Relaxed structures: Im-3m Li(100) on P6/mmm HfB2(11-20)

6 cells of Li(100) on 4 of HfB2(11-20), with [001] along [0001]; the film is strained by +4.1% and +0.0% in the plane and −3.1% along its normal. The learned potential PET-MAD placed the film on the substrate, for up to three pairs of terminations. DFT then relaxed up to 6 Å on each side of the interface, with the rest of the substrate held and the rest of the film rigid, and the same atoms of each slab alone.

The interface (B64Hf32Li42), relaxed in r2SCAN+rVV10:
138
Lattice="6.9507 0 0 0 10.8522 0 0 0 35.84" pbc="T T F"
B 1.737 0.867 7.146
B 5.213 0.867 7.146
Hf 0 2.712 7.065
Hf 3.476 2.712 7.065
B 1.74 4.552 7.142
B 5.215 4.552 7.142
B 1.737 6.293 7.146
B 5.213 6.293 7.146
Hf 0 8.139 7.065
Hf 3.476 8.139 7.065
B 1.74 9.978 7.142
B 5.215 9.978 7.142
Hf 0.001 -0.001 8.646
Hf 3.477 -0.001 8.646
Hf 0.001 5.426 8.646
Hf 3.477 5.426 8.646
B 1.738 1.81 8.653
B 5.213 1.81 8.653
B 1.739 3.615 8.655
B 5.215 3.615 8.655
B 1.738 7.236 8.653
B 5.213 7.236 8.653
B 1.739 9.041 8.655
B 5.215 9.041 8.655
B 1.739 0.905 10.233
B 5.214 0.905 10.233
Hf -0.001 2.714 10.213
Hf 3.475 2.714 10.213
B 1.739 4.521 10.233
B 5.215 4.521 10.233
B 1.739 6.332 10.233
B 5.214 6.332 10.233
Hf -0.001 8.14 10.213
Hf 3.475 8.14 10.213
B 1.739 9.947 10.233
B 5.215 9.947 10.233
Hf 0 0 11.788
Hf 3.475 0 11.788
B 1.738 1.809 11.788
B 5.213 1.809 11.788
B 1.738 3.617 11.788
B 5.213 3.617 11.788
Hf 0 5.426 11.788
Hf 3.475 5.426 11.788
B 1.738 7.235 11.788
B 5.213 7.235 11.788
B 1.738 9.043 11.788
B 5.213 9.043 11.788
Hf 0 2.713 13.342
Hf 3.475 2.713 13.342
Hf 0 8.139 13.341
Hf 3.475 8.139 13.341
B 1.738 0.904 13.351
B 5.213 0.904 13.351
B 1.738 4.523 13.352
B 5.213 4.523 13.352
B 1.738 6.329 13.352
B 5.213 6.329 13.352
B 1.738 9.949 13.351
B 5.213 9.949 13.351
Hf 0 0 14.914
Hf 3.475 0 14.913
B 1.737 1.806 14.918
B 5.213 1.806 14.918
B 1.737 3.622 14.919
B 5.213 3.622 14.919
Hf 0 5.426 14.917
Hf 3.475 5.426 14.917
B 1.737 7.231 14.917
B 5.213 7.231 14.917
B 1.737 9.047 14.916
B 5.213 9.047 14.916
B 1.737 0.896 16.495
B 5.213 0.896 16.495
Hf 0 2.715 16.497
Hf 3.475 2.715 16.497
B 1.737 4.531 16.499
B 5.213 4.531 16.499
B 1.737 6.321 16.498
B 5.213 6.321 16.498
Hf 0 8.138 16.492
Hf 3.475 8.138 16.492
B 1.737 9.957 16.493
B 5.213 9.957 16.493
Hf -0.001 0.001 18.038
Hf 3.475 0.001 18.038
B 1.737 1.825 18.024
B 5.212 1.825 18.024
B 1.737 3.604 18.027
B 5.212 3.604 18.027
B 1.737 7.251 18.022
B 5.213 7.251 18.022
B 1.737 9.027 18.017
B 5.213 9.027 18.017
Hf -0.001 5.426 18.052
Hf 3.475 5.426 18.052
Li 3.474 2.713 19.205
Li 6.949 2.713 19.205
Li 3.475 8.139 19.192
Li 6.95 8.139 19.192
Li 1.737 9.65 20.339
Li 5.212 9.651 20.339
Li 1.736 1.178 20.415
Li 5.21 1.179 20.416
Li 1.736 6.766 20.439
Li 5.212 6.767 20.439
Li 1.736 4.158 20.463
Li 5.211 4.159 20.463
Li 3.473 2.106 22.538
Li 6.948 2.104 22.538
Li 3.473 5.623 22.519
Li 6.948 5.622 22.519
Li 3.473 9.213 22.526
Li 6.948 9.21 22.526
Li 1.735 0.218 24.234
Li 5.21 0.218 24.234
Li 1.735 3.836 24.234
Li 5.21 3.836 24.234
Li 1.735 7.453 24.234
Li 5.21 7.453 24.234
Li 3.473 2.031 25.869
Li 6.948 2.031 25.869
Li 3.473 5.648 25.869
Li 6.948 5.648 25.869
Li 3.473 9.266 25.869
Li 6.948 9.266 25.869
Li 1.737 0.23 27.475
Li 5.212 0.23 27.475
Li 1.737 3.847 27.475
Li 5.212 3.847 27.475
Li 1.737 7.465 27.475
Li 5.212 7.465 27.475
Li -0.001 2.041 29.262
Li 3.475 2.041 29.262
Li -0.001 5.659 29.262
Li 3.475 5.659 29.262
Li -0.001 9.276 29.262
Li 3.475 9.276 29.262

The strained slab of Im-3m Li(100) alone (Li42), relaxed in r2SCAN+rVV10:
42
Lattice="6.9507 0 0 0 10.8522 0 0 0 24" pbc="T T F"
Li 3.469 2.052 6.91
Li 6.944 2.052 6.91
Li 3.469 5.67 6.91
Li 6.944 5.67 6.91
Li 3.469 9.287 6.91
Li 6.944 9.287 6.91
Li 1.731 0.241 8.67
Li 5.206 0.241 8.67
Li 1.731 3.858 8.67
Li 5.206 3.858 8.67
Li 1.731 7.476 8.67
Li 5.206 7.476 8.67
Li 3.468 2.046 10.314
Li 6.943 2.046 10.314
Li 3.468 5.663 10.314
Li 6.943 5.663 10.314
Li 3.468 9.281 10.314
Li 6.943 9.281 10.314
Li 1.73 0.234 12.002
Li 5.205 0.234 12.002
Li 1.73 3.851 12.002
Li 5.205 3.851 12.002
Li 1.73 7.468 12.002
Li 5.205 7.468 12.002
Li 3.468 2.046 13.637
Li 6.944 2.046 13.637
Li 3.468 5.663 13.637
Li 6.944 5.663 13.637
Li 3.468 9.281 13.637
Li 6.944 9.281 13.637
Li 1.732 0.245 15.243
Li 5.208 0.245 15.243
Li 1.732 3.862 15.243
Li 5.208 3.862 15.243
Li 1.732 7.48 15.243
Li 5.208 7.48 15.243
Li 3.47 2.056 17.031
Li 6.945 2.056 17.031
Li 3.47 5.674 17.031
Li 6.945 5.674 17.031
Li 3.47 9.291 17.031
Li 6.945 9.291 17.031
